Relaxed structures from a DFT study of interstitial H in amorphous InGaZnO4

They can include metastable forms and reference structures, such as a clean host or a free molecule. Learned potentials proposed many of the starting structures, and made any amorphous part.

A periodic cell (Ga24HIn24O96Zn24, charge +1), relaxed in HSE06:
169
Lattice="12.9229 0 0 0 12.9229 0 0 0 12.9229" pbc="T T T"
O 1.79 6.85 0
O 5.755 0.699 0.119
Ga 11.174 1.985 0.058
O 9.678 3.022 0.113
O 8.489 8.323 0.052
Ga 6.955 4.972 0.205
Ga 12.726 10.742 0.28
In 3.757 0.474 0.681
O 1.549 4.014 0.669
O 11.261 9.802 0.735
O 8.656 5.581 0.817
O 10.848 0.209 0.879
Ga 9.658 7.11 0.979
In 6.683 8.323 1.032
O 6.497 10.427 1.141
Ga 3.333 4.179 1.197
O 4.649 8.073 1.306
O 3.391 11.042 1.343
O 8.039 12.898 1.417
Ga 0.051 0.67 1.643
O 0.343 11.761 1.629
O 12.044 2.347 1.7
O 6.87 3.761 1.684
O 1.978 0.89 1.862
Zn 6.555 1.113 1.869
Ga 1.762 6.944 1.87
In 9.143 3.896 1.971
In 12.777 4.354 1.951
Ga 5.103 11.089 2.101
O 3.185 5.831 2.203
Ga 9.622 12.901 2.265
O 4.917 12.853 2.505
O 10.329 7.656 2.57
Zn 10.857 9.582 2.645
Zn 2.076 11.839 2.563
O 2.241 8.529 2.71
O 3.617 3.274 2.782
O 0.346 6.267 2.822
O 10.918 4.482 2.946
O 7.012 7.675 2.989
Ga 4.059 8.429 2.984
O 10.243 11.454 3.194
O 9.545 1.496 3.372
O 5.05 9.944 3.533
O 12.656 0.69 3.567
In 2.038 2.157 3.635
Ga 6.703 3.662 3.578
O 6.466 1.822 3.719
Zn 3.773 4.972 3.841
Zn 11.068 6.3 3.791
Zn 6.882 9.477 3.778
In 11.417 2.377 3.859
O 0.457 3.43 3.858
O 8.419 4.274 3.912
O 12.242 9.786 4.118
Zn 1.292 9.373 4.189
O 5.663 4.971 4.259
Ga 6.236 6.689 4.34
O 1.659 11.274 4.301
Zn 4.955 0.643 4.38
O 4.531 7.463 4.46
In 12.484 11.895 4.63
O 8.444 9.676 4.718
O 3.105 0.975 4.789
Zn 8.117 1.297 4.771
Zn 0.958 6.256 4.753
Zn 9.351 11.351 4.889
O 2.723 5.486 5.402
O 12.23 5.622 5.486
O 10.361 7.469 5.468
Zn 9.261 3.921 5.635
O 1.448 7.996 5.586
Zn 11.664 8.869 5.662
O 7.125 7.239 5.841
Ga 8.704 8.201 5.761
O 4.889 12.243 5.798
O 11.04 2.91 5.862
Zn 12.869 3.834 5.934
Zn 3.309 7.374 5.933
O 8.121 12.554 5.854
O 7.798 2.722 6.024
H 5.593 9.79 6.03
In 2.743 12.235 5.997
O 10.876 11.862 6.077
O 1.712 3.003 6.404
O 0.63 12.758 6.437
Ga 2.871 4.346 6.843
Zn 6.429 12.034 6.84
Zn 11.028 6.138 6.897
O 2.49 10.376 6.887
O 5.857 9.861 6.955
O 4.538 3.739 7.335
Zn 1.198 9.051 7.28
O 12.245 9.606 7.326
O 9.68 4.793 7.433
O 8.65 8.665 7.534
In 9.345 12.44 7.617
Ga 7.651 2.221 7.728
O 4.103 7.765 7.702
In 0.984 1.577 7.773
In 6.57 8.022 7.837
Zn 4.032 9.868 7.785
In 12.314 11.709 7.779
O 2.894 0.616 7.914
O 6.279 1.018 7.974
O 12.752 3.525 8.122
O 9.263 1.477 8.227
In 10.837 2.81 8.19
In 4.439 1.925 8.332
O 2.284 5.39 8.272
O 11.33 7.19 8.439
O 12.034 0.885 8.557
In 10.394 9.088 8.626
O 7.551 11.768 8.638
Zn 5.755 4.595 8.667
O 6.899 6.166 8.716
O 10.476 11.205 8.821
O 7.482 3.594 8.928
Ga 8.531 5.137 8.855
Ga 2.945 6.994 8.924
O 1.427 8.069 9.021
Zn 0.791 4.629 9.286
O 4.083 10.853 9.413
O 0.827 11.717 9.464
Ga 12.684 7.502 9.617
Ga 6.473 12.893 9.743
O 6.277 8.701 9.88
In 2.865 12.547 9.854
O 4.689 3.514 10.025
O 4.748 0.74 10.094
O 1.512 1.45 10.124
O 10.252 3.699 10.087
Zn 8.169 10.686 10.174
O 9.048 8.96 10.29
O 8.974 5.978 10.429
O 11.89 8.988 10.38
In 12.594 0.426 10.536
O 12.801 5.922 10.535
O 3.747 6.479 10.489
Ga 5.211 10.041 10.589
Zn 0.395 10.24 10.552
O 7.389 1.168 10.789
In 7.641 7.455 10.937
O 1.857 4.297 10.98
Ga 3.691 4.682 10.97
O 6.424 11.376 11.037
In 8.772 2.624 11.086
O 10.552 1.093 11.305
In 10.763 5.354 11.367
In 5.605 2.187 11.579
O 11.987 11.619 11.679
O 7.04 3.722 11.811
O 4.076 9.286 11.84
O 9.045 11.176 11.938
O 2.918 12.26 11.949
In 1.698 2.428 12.005
In 10.296 9.156 11.955
Ga 0.84 5.419 12.206
Ga 10.332 12.374 12.159
O 1.19 9.91 12.312
O 0.037 1.328 12.507
O 6.335 6.689 12.472
O 10.797 7.134 12.451
In 3.992 7.179 12.496
Ga 2.896 10.512 12.562
O 3.633 2.407 12.703
O 4.25 5.008 12.709
O 12.165 4.657 12.779
Zn 7.234 11.882 12.86

A periodic cell (Ga24HIn24O96Zn24, charge -1), relaxed in r2SCAN:
169
Lattice="12.9229 0 0 0 12.9229 0 0 0 12.9229" pbc="T T T"
O 5.786 0.687 0.093
Ga 11.251 1.971 0.071
O 9.755 3.006 0.113
O 8.521 8.344 0.103
Ga 7.001 5.018 0.235
Ga 12.786 10.749 0.312
In 3.779 0.457 0.691
O 1.595 4.018 0.668
O 8.81 5.508 0.658
O 11.302 9.836 0.765
O 10.962 0.177 0.919
Ga 9.658 7.105 1.008
O 6.482 10.498 1.021
O 8.172 0.201 1.161
Ga 3.378 4.182 1.201
O 4.707 8.148 1.323
In 6.786 8.437 1.276
O 3.524 11.137 1.321
Ga 0.117 0.662 1.7
O 12.112 2.35 1.712
O 6.915 3.787 1.697
O 0.43 11.748 1.675
Zn 6.62 1.147 1.838
Ga 1.776 6.953 1.835
O 2.016 0.907 1.949
In 9.18 3.888 1.972
In 12.832 4.359 1.962
O 3.218 5.856 2.191
Ga 5.317 11.196 2.23
Ga 9.625 12.909 2.223
O 4.916 0.052 2.495
O 10.366 7.676 2.579
Zn 2.194 11.772 2.575
O 2.199 8.557 2.656
Zn 10.827 9.616 2.652
O 3.674 3.302 2.803
O 0.376 6.282 2.828
O 7.209 7.121 2.756
O 10.961 4.507 2.949
Ga 4.021 8.476 2.962
O 9.933 11.353 3.145
O 9.571 1.503 3.342
H 6.901 11.819 3.401
O 4.754 10.059 3.546
O 12.635 0.695 3.596
Ga 6.729 3.695 3.603
O 6.53 1.84 3.703
In 2.133 2.179 3.725
Zn 3.846 5.03 3.83
Zn 11.134 6.38 3.792
In 11.428 2.413 3.861
O 0.502 3.44 3.889
O 8.469 4.262 3.921
O 12.248 9.846 4.069
Zn 8.272 11.301 4.147
Zn 1.244 9.358 4.163
O 5.689 4.967 4.346
Ga 6.36 6.707 4.285
O 1.717 11.267 4.32
Zn 5.075 0.621 4.378
O 4.639 7.514 4.408
O 7.742 9.565 4.686
In 12.55 11.913 4.66
Zn 8.159 1.271 4.76
Zn 0.983 6.315 4.766
O 3.254 1.005 4.892
Zn 5.86 10.103 5.1
O 2.756 5.515 5.383
O 12.202 5.707 5.454
O 10.328 7.754 5.455
O 1.596 8.017 5.545
Zn 9.258 3.972 5.66
Ga 8.568 8.302 5.689
Zn 11.317 9.433 5.717
O 5.021 12.045 5.677
O 8.104 12.506 5.801
O 11.068 2.934 5.873
Zn 12.872 3.904 5.936
O 7.184 7.072 5.891
Zn 3.444 7.379 5.899
O 7.839 2.699 6.016
In 2.801 12.209 5.999
O 11.001 11.544 6.085
O 1.745 3.026 6.359
O 0.678 12.78 6.443
Ga 2.908 4.37 6.823
Zn 10.958 6.33 6.806
Zn 6.461 11.965 6.95
O 5.878 9.823 7.013
O 2.483 10.414 6.992
Zn 1.223 8.997 7.221
O 4.577 3.762 7.321
O 9.711 4.865 7.395
O 12.309 9.557 7.405
In 9.411 12.298 7.423
O 8.651 8.764 7.498
Ga 7.71 2.157 7.718
O 4.129 7.724 7.697
Zn 4.102 9.857 7.733
In 1.036 1.596 7.763
In 6.591 8.032 7.842
In 12.393 11.667 7.826
O 2.962 0.603 7.885
O 6.283 0.993 7.941
O 9.328 1.37 8.126
O 12.782 3.533 8.091
In 10.859 2.775 8.167
O 2.297 5.373 8.272
In 4.468 1.961 8.356
O 11.296 7.15 8.479
O 12.088 0.873 8.555
Zn 5.814 4.609 8.632
In 10.402 9.073 8.627
O 7.616 11.782 8.624
O 6.94 6.164 8.745
O 10.486 11.203 8.84
O 7.539 3.567 8.894
Ga 8.582 5.141 8.854
Ga 2.966 6.986 8.921
O 1.442 8.05 9.006
Zn 0.791 4.633 9.284
O 4.15 10.865 9.386
O 0.878 11.701 9.503
Ga 12.691 7.494 9.605
Ga 6.507 12.89 9.729
In 2.916 12.527 9.836
O 6.288 8.663 9.927
O 4.737 3.535 10.016
O 4.782 0.755 10.103
O 1.564 1.474 10.083
O 10.271 3.696 10.055
Zn 8.264 10.717 10.143
O 9.073 8.955 10.305
O 8.996 5.978 10.449
O 11.933 8.983 10.404
In 12.643 0.416 10.543
O 12.814 5.913 10.537
O 3.788 6.497 10.489
Ga 5.259 10.041 10.58
Zn 0.457 10.208 10.586
O 7.423 1.181 10.758
O 1.895 4.306 10.963
Ga 3.731 4.708 10.962
In 7.662 7.469 11.003
O 6.479 11.39 11
In 8.816 2.62 11.111
O 10.603 1.081 11.323
In 10.742 5.35 11.438
In 5.646 2.207 11.588
O 12.041 11.609 11.699
O 7.086 3.738 11.835
O 4.088 9.296 11.808
O 9.099 11.166 11.932
O 2.897 12.28 11.934
In 1.752 2.434 11.99
In 10.331 9.166 11.982
Ga 0.869 5.428 12.19
Ga 10.38 12.365 12.196
O 1.25 9.902 12.353
O 0.104 1.319 12.505
O 6.37 6.707 12.523
In 4.126 7.204 12.51
O 10.855 7.155 12.499
Ga 2.963 10.531 12.59
O 3.679 2.415 12.726
O 4.295 5.006 12.707
O 12.207 4.631 12.777
Zn 7.239 11.954 12.802
O 1.828 6.853 12.895

A periodic cell (Ga24HIn24O96Zn24, charge -1), relaxed in HSE06:
169
Lattice="12.9229 0 0 0 12.9229 0 0 0 12.9229" pbc="T T T"
O 5.751 0.74 0.107
Ga 11.22 1.934 0.075
O 9.767 3.015 0.091
O 8.505 8.304 0.096
Ga 7.054 4.983 0.233
Ga 12.743 10.772 0.277
O 1.57 4.025 0.646
In 3.776 0.458 0.673
O 8.823 5.47 0.716
O 11.287 9.819 0.725
O 10.917 0.189 0.922
Ga 9.665 7.067 0.991
O 8.187 0.169 1.133
O 6.511 10.473 1.091
Ga 3.342 4.175 1.188
O 4.736 8.142 1.313
In 6.809 8.412 1.292
O 3.425 11.089 1.302
Ga 0.1 0.672 1.677
O 12.149 2.358 1.673
O 6.932 3.776 1.69
O 0.375 11.758 1.651
Zn 6.631 1.106 1.836
Ga 1.795 6.941 1.835
O 2.025 0.873 1.913
In 12.816 4.378 1.938
In 9.2 3.798 2.009
Ga 5.144 11.056 2.107
O 3.247 5.854 2.168
Ga 9.579 0.023 2.299
O 10.383 7.654 2.544
O 4.994 12.834 2.477
Zn 10.923 9.557 2.613
Zn 2.124 11.799 2.567
O 2.25 8.529 2.665
O 3.607 3.296 2.792
O 0.404 6.27 2.817
O 10.97 4.508 2.942
O 7.234 7.232 2.853
Ga 4.063 8.402 2.975
O 9.614 1.723 3.172
O 10.361 11.494 3.202
O 4.874 9.969 3.533
O 12.696 0.717 3.592
Ga 6.739 3.697 3.585
H 8.103 12.625 3.64
O 6.448 1.866 3.664
In 2.084 2.153 3.695
In 11.476 2.43 3.845
Zn 3.84 5.016 3.825
Zn 11.085 6.351 3.796
O 0.502 3.449 3.872
O 8.45 4.313 3.929
O 12.286 9.709 4.055
Zn 1.296 9.338 4.173
Zn 5.039 0.607 4.334
O 5.692 4.954 4.341
Ga 6.349 6.687 4.308
O 1.633 11.264 4.293
O 4.605 7.422 4.41
In 12.373 11.835 4.458
Zn 8.091 1.139 4.657
O 7.944 9.822 4.727
Zn 9.062 11.387 4.718
O 3.206 0.95 4.821
Zn 0.968 6.306 4.763
Zn 6.013 10.234 5.072
O 2.737 5.48 5.383
O 10.283 7.719 5.438
O 12.19 5.704 5.463
Zn 9.259 3.89 5.628
O 1.599 7.997 5.562
O 5.081 12.047 5.629
Ga 8.563 8.385 5.665
Zn 11.384 9.317 5.713
O 11.07 2.914 5.864
Zn 12.851 3.9 5.947
O 7.152 7.209 5.874
Zn 3.432 7.341 5.918
O 7.894 2.561 5.953
O 10.897 11.452 5.982
In 2.715 12.215 5.957
O 8.177 12.533 6.107
O 1.712 3.006 6.374
O 0.621 12.794 6.404
Ga 2.877 4.344 6.822
Zn 10.911 6.309 6.8
O 2.502 10.426 6.938
O 5.904 9.86 7.006
Zn 6.469 11.987 7.003
Zn 1.246 9.007 7.225
O 4.536 3.725 7.318
O 9.679 4.834 7.395
O 12.326 9.569 7.389
O 8.665 8.79 7.493
Ga 7.674 2.147 7.677
O 4.11 7.751 7.706
Zn 4.119 9.887 7.701
In 12.385 11.67 7.723
In 9.381 12.387 7.742
In 0.992 1.573 7.752
O 2.936 0.603 7.873
In 6.615 8.091 7.851
O 6.262 0.98 7.975
O 12.761 3.532 8.097
In 10.836 2.828 8.177
O 9.282 1.47 8.286
O 2.308 5.371 8.272
In 4.45 1.941 8.365
O 11.288 7.182 8.441
O 12.033 0.876 8.524
Zn 5.761 4.626 8.601
In 10.393 9.09 8.631
O 6.895 6.203 8.714
O 7.461 3.602 8.784
Ga 8.512 5.153 8.817
O 10.594 11.205 8.849
O 7.583 11.769 8.786
Ga 2.958 6.993 8.923
O 1.426 8.038 8.994
Zn 0.784 4.642 9.27
O 4.097 10.849 9.394
O 0.84 11.72 9.464
Ga 12.672 7.495 9.583
In 2.871 12.53 9.824
Ga 6.458 12.89 9.814
O 4.711 3.538 10.014
O 6.336 8.732 9.959
O 4.736 0.758 10.114
O 1.513 1.458 10.066
O 10.276 3.677 10.093
Zn 8.079 10.58 10.25
O 9.064 8.916 10.302
O 8.962 5.948 10.42
O 11.9 8.971 10.386
In 12.575 0.41 10.504
O 12.8 5.921 10.516
O 3.776 6.497 10.491
Zn 0.378 10.242 10.544
Ga 5.188 10.031 10.599
O 7.373 1.21 10.783
Ga 3.698 4.706 10.95
O 1.867 4.305 10.955
In 7.653 7.431 11.013
In 8.824 2.583 11.12
O 6.371 11.387 11.093
O 10.547 1.042 11.318
In 10.729 5.327 11.415
In 5.621 2.243 11.594
O 11.99 11.621 11.682
O 7.096 3.73 11.817
O 4.043 9.266 11.824
O 9.07 11.12 11.947
O 2.91 12.263 11.922
In 1.708 2.434 11.962
In 10.308 9.14 11.967
Ga 0.857 5.448 12.178
Ga 10.322 12.349 12.225
O 1.19 9.923 12.309
O 0.067 1.315 12.456
O 6.377 6.661 12.526
O 10.809 7.136 12.45
In 4.126 7.166 12.53
Ga 2.898 10.514 12.546
O 3.624 2.4 12.7
O 4.257 4.988 12.69
O 12.198 4.699 12.782
Zn 7.239 11.905 12.845
O 1.836 6.854 12.896

A periodic cell (Ga24HIn24O96Zn24, charge -1), relaxed in r2SCAN:
169
Lattice="12.9229 0 0 0 12.9229 0 0 0 12.9229" pbc="T T T"
Ga 11.223 1.957 0.037
O 8.467 8.231 0.035
O 5.782 0.723 0.098
O 9.681 2.892 0.135
Ga 7.034 4.938 0.192
Ga 12.648 10.709 0.384
In 3.762 0.45 0.637
O 1.587 4.004 0.673
O 8.815 5.402 0.661
O 11.131 9.847 0.814
O 6.328 10.606 0.836
O 10.867 0.202 0.869
Ga 9.64 7.012 0.967
Ga 3.36 4.204 1.205
O 5.031 8.125 1.308
O 3.379 11.109 1.313
O 8.034 0.069 1.431
In 7.15 8.822 1.61
Ga 0.111 0.693 1.652
O 12.089 2.343 1.689
O 6.901 3.714 1.71
O 0.325 11.773 1.686
Zn 6.562 1.255 1.836
Ga 1.814 6.946 1.8
O 2.022 0.886 1.87
In 12.807 4.371 1.945
In 9.178 3.782 2.004
Ga 5.127 11.158 2.034
O 3.314 5.904 2.176
Ga 9.625 0.083 2.254
H 8.598 9.784 2.328
O 10.373 7.515 2.531
O 4.932 12.914 2.492
O 2.31 8.557 2.581
Zn 2.094 11.82 2.571
Zn 10.379 9.54 2.727
O 3.637 3.291 2.79
O 0.446 6.251 2.792
Ga 4.132 8.361 2.845
O 7.298 7.201 2.858
O 10.957 4.435 2.979
O 9.545 1.657 3.313
O 10.361 11.704 3.298
O 5.002 9.961 3.407
O 12.789 0.748 3.605
Ga 6.731 3.724 3.624
O 6.488 1.861 3.744
In 2.065 2.138 3.67
Zn 3.824 4.992 3.831
Zn 10.93 6.214 3.848
In 11.484 2.395 3.889
O 0.516 3.459 3.869
O 8.459 4.309 3.944
O 12.233 9.742 3.986
Zn 1.235 9.326 4.056
Zn 5.003 0.681 4.341
Ga 6.321 6.731 4.264
O 1.639 11.248 4.286
O 5.677 4.991 4.356
O 4.615 7.553 4.422
In 12.366 11.84 4.444
Zn 0.976 6.274 4.716
O 3.19 0.981 4.836
Zn 8.146 1.317 4.754
O 9.461 9.528 4.8
Zn 9.332 11.397 4.913
Zn 5.257 10.21 5.207
O 2.775 5.501 5.383
O 10.333 7.179 5.489
O 1.558 8.001 5.475
Zn 11.327 8.974 5.486
Zn 9.306 3.945 5.649
O 12.355 5.571 5.56
Ga 8.749 8.121 5.715
O 4.966 12.107 5.66
O 7.112 7.331 5.809
O 8.099 12.56 5.832
O 11.074 2.903 5.892
Zn 3.384 7.383 5.885
O 7.846 2.72 6.031
Zn 0.026 3.811 5.966
In 2.676 12.229 5.974
O 10.903 12.018 6.08
O 1.787 2.976 6.4
O 0.66 12.795 6.432
Ga 2.914 4.362 6.82
O 2.544 10.333 6.83
Zn 11.126 6.09 6.936
Zn 6.465 11.989 6.912
O 5.862 9.899 6.954
Zn 1.15 9.024 7.122
O 12.195 9.57 7.163
O 4.585 3.736 7.291
O 9.722 4.744 7.468
O 8.679 8.649 7.501
In 9.41 12.468 7.623
Ga 7.648 2.223 7.735
O 4.134 7.747 7.678
In 12.341 11.675 7.702
In 1.003 1.566 7.788
In 6.592 8.094 7.819
Zn 4.056 9.814 7.805
O 2.944 0.567 7.877
O 6.265 0.992 7.922
O 12.801 3.516 8.125
In 10.856 2.816 8.201
O 9.25 1.49 8.283
In 4.428 1.949 8.332
O 2.335 5.375 8.276
O 12.019 0.88 8.539
O 11.337 7.159 8.473
Zn 5.748 4.634 8.632
O 6.894 6.173 8.611
In 10.413 9.077 8.6
O 7.609 11.774 8.618
Ga 8.506 5.171 8.817
O 10.537 11.199 8.82
O 7.469 3.599 8.931
Ga 2.968 7.009 8.916
O 1.433 8.071 8.915
Zn 0.815 4.647 9.276
O 4.061 10.813 9.418
O 0.819 11.687 9.452
Ga 12.72 7.514 9.606
Ga 6.47 12.881 9.709
In 2.866 12.515 9.827
O 6.29 8.709 9.914
O 4.691 3.543 9.994
O 4.744 0.748 10.077
O 1.521 1.437 10.074
O 10.337 3.652 10.14
Zn 8.138 10.657 10.174
O 9.069 8.972 10.288
O 8.989 5.989 10.381
O 11.905 8.983 10.376
In 12.581 0.387 10.511
O 12.838 5.931 10.527
O 3.782 6.519 10.489
Ga 5.196 10.027 10.627
Zn 0.361 10.267 10.615
O 7.401 1.124 10.769
O 1.878 4.298 10.96
Ga 3.705 4.731 10.954
In 7.659 7.47 11.018
O 6.396 11.403 10.963
In 8.812 2.572 11.075
O 10.576 1.045 11.275
In 10.756 5.354 11.369
In 5.606 2.203 11.544
O 11.981 11.581 11.716
O 7.1 3.632 11.834
O 4.02 9.258 11.833
O 8.978 11.211 11.935
O 2.885 12.228 11.914
In 1.711 2.435 11.971
In 10.282 9.134 11.991
Ga 0.864 5.436 12.19
Ga 10.32 12.344 12.169
O 6.357 6.471 12.291
O 1.127 9.897 12.391
O 0.074 1.295 12.486
O 10.836 7.127 12.453
In 4.315 7.176 12.541
Ga 2.852 10.479 12.57
O 3.648 2.37 12.659
O 4.267 4.965 12.7
O 12.197 4.626 12.761
Zn 7.21 12.059 12.782
O 1.85 6.836 12.879

A periodic cell (Ga24HIn24O96Zn24, charge -1), relaxed in HSE06:
169
Lattice="12.9229 0 0 0 12.9229 0 0 0 12.9229" pbc="T T T"
Ga 11.227 1.956 0.045
O 8.465 8.234 0.029
O 5.778 0.722 0.099
O 9.672 2.865 0.17
Ga 7.051 4.942 0.189
Ga 12.664 10.708 0.358
In 3.763 0.444 0.623
O 8.834 5.402 0.641
O 1.576 4.005 0.68
O 11.149 9.844 0.782
O 10.88 0.2 0.872
Ga 9.645 7.016 0.946
O 6.326 10.592 0.861
Ga 3.33 4.263 1.227
O 5.025 8.117 1.302
O 3.37 11.11 1.301
O 8.049 0.049 1.432
In 7.159 8.816 1.613
Ga 0.108 0.688 1.65
O 12.097 2.341 1.686
O 6.924 3.754 1.71
O 0.335 11.775 1.653
Zn 6.561 1.198 1.847
Ga 1.779 6.958 1.807
O 2.022 0.885 1.864
In 12.805 4.361 1.949
In 9.183 3.805 2.002
Ga 5.102 11.132 2.037
O 3.285 5.931 2.205
Ga 9.638 0.079 2.253
H 8.585 9.78 2.339
O 10.378 7.515 2.506
O 4.922 12.893 2.485
O 2.301 8.556 2.585
Zn 2.083 11.821 2.564
Zn 10.41 9.534 2.712
O 3.62 3.321 2.786
O 0.431 6.235 2.807
O 7.278 7.195 2.842
Ga 4.121 8.331 2.839
O 10.963 4.428 2.974
O 9.56 1.628 3.328
O 10.357 11.682 3.281
O 4.965 9.944 3.411
O 12.754 0.723 3.587
In 2.077 2.141 3.636
Ga 6.743 3.721 3.609
O 6.482 1.86 3.731
Zn 3.839 5.007 3.85
Zn 10.953 6.222 3.828
In 11.485 2.383 3.885
O 0.514 3.425 3.862
O 8.474 4.275 3.941
O 12.236 9.743 3.985
Zn 1.244 9.337 4.068
Zn 4.985 0.678 4.332
O 5.697 4.987 4.348
Ga 6.325 6.731 4.262
O 1.618 11.269 4.288
O 4.61 7.525 4.412
In 12.349 11.83 4.429
Zn 0.98 6.269 4.738
O 3.17 0.987 4.825
Zn 8.143 1.317 4.751
O 9.469 9.521 4.819
Zn 9.34 11.388 4.903
Zn 5.221 10.232 5.208
O 2.778 5.49 5.404
O 10.346 7.173 5.476
O 1.563 8.004 5.48
Zn 11.331 8.988 5.496
O 12.372 5.557 5.585
Zn 9.315 3.913 5.659
Ga 8.765 8.11 5.718
O 4.959 12.12 5.665
O 7.12 7.349 5.794
O 8.107 12.548 5.826
O 11.08 2.886 5.883
Zn 3.387 7.375 5.889
O 7.84 2.71 6.033
Zn 0.012 3.787 5.976
In 2.658 12.25 5.978
O 10.914 12.024 6.069
O 1.769 2.98 6.449
O 0.667 12.811 6.468
Ga 2.901 4.358 6.844
O 2.575 10.342 6.797
Zn 11.119 6.086 6.934
O 5.862 9.892 6.949
Zn 6.47 11.99 6.908
Zn 1.167 9.041 7.123
O 12.212 9.597 7.164
O 4.564 3.725 7.315
O 9.727 4.734 7.481
O 8.693 8.627 7.504
In 9.409 12.474 7.602
Ga 7.648 2.224 7.738
O 4.115 7.751 7.688
In 12.335 11.691 7.704
In 1.001 1.564 7.817
In 6.609 8.102 7.811
Zn 4.06 9.816 7.813
O 2.95 0.581 7.894
O 6.266 0.998 7.928
In 10.849 2.814 8.232
O 12.78 3.499 8.16
O 9.258 1.489 8.251
In 4.436 1.945 8.344
O 2.332 5.379 8.294
O 11.35 7.188 8.451
O 12.019 0.877 8.564
Zn 5.741 4.632 8.637
O 6.89 6.176 8.575
In 10.415 9.082 8.598
O 7.618 11.793 8.617
Ga 8.491 5.175 8.806
O 10.523 11.195 8.784
O 7.46 3.608 8.912
Ga 2.961 7.013 8.928
O 1.429 8.074 8.923
Zn 0.81 4.647 9.281
O 4.06 10.812 9.428
O 0.825 11.698 9.447
Ga 12.714 7.52 9.603
Ga 6.482 12.891 9.713
In 2.874 12.52 9.828
O 6.3 8.701 9.909
O 4.684 3.553 10.017
O 4.757 0.75 10.074
O 1.523 1.435 10.086
O 10.308 3.647 10.167
Zn 8.165 10.684 10.173
O 9.077 8.985 10.288
O 8.987 6.003 10.36
O 11.904 8.99 10.37
In 12.595 0.393 10.52
O 12.819 5.935 10.521
O 3.765 6.52 10.504
Ga 5.212 10.028 10.616
Zn 0.367 10.268 10.596
O 7.402 1.146 10.761
O 1.863 4.303 10.977
Ga 3.689 4.733 10.972
In 7.673 7.48 11.014
O 6.411 11.401 10.955
In 8.808 2.571 11.125
O 10.584 1.052 11.292
In 10.749 5.359 11.356
In 5.602 2.199 11.547
O 11.993 11.596 11.705
O 7.093 3.623 11.847
O 4.047 9.262 11.832
O 8.996 11.224 11.933
O 2.91 12.221 11.903
In 1.714 2.442 11.975
In 10.286 9.133 11.98
Ga 0.836 5.44 12.193
Ga 10.338 12.349 12.174
O 6.372 6.464 12.272
O 10.821 7.13 12.425
O 1.142 9.906 12.367
O 0.078 1.313 12.481
In 4.352 7.185 12.524
O 3.642 2.347 12.632
Ga 2.867 10.477 12.555
O 4.241 4.989 12.716
O 12.177 4.636 12.765
Zn 7.214 12.032 12.794
O 1.798 6.832 12.898
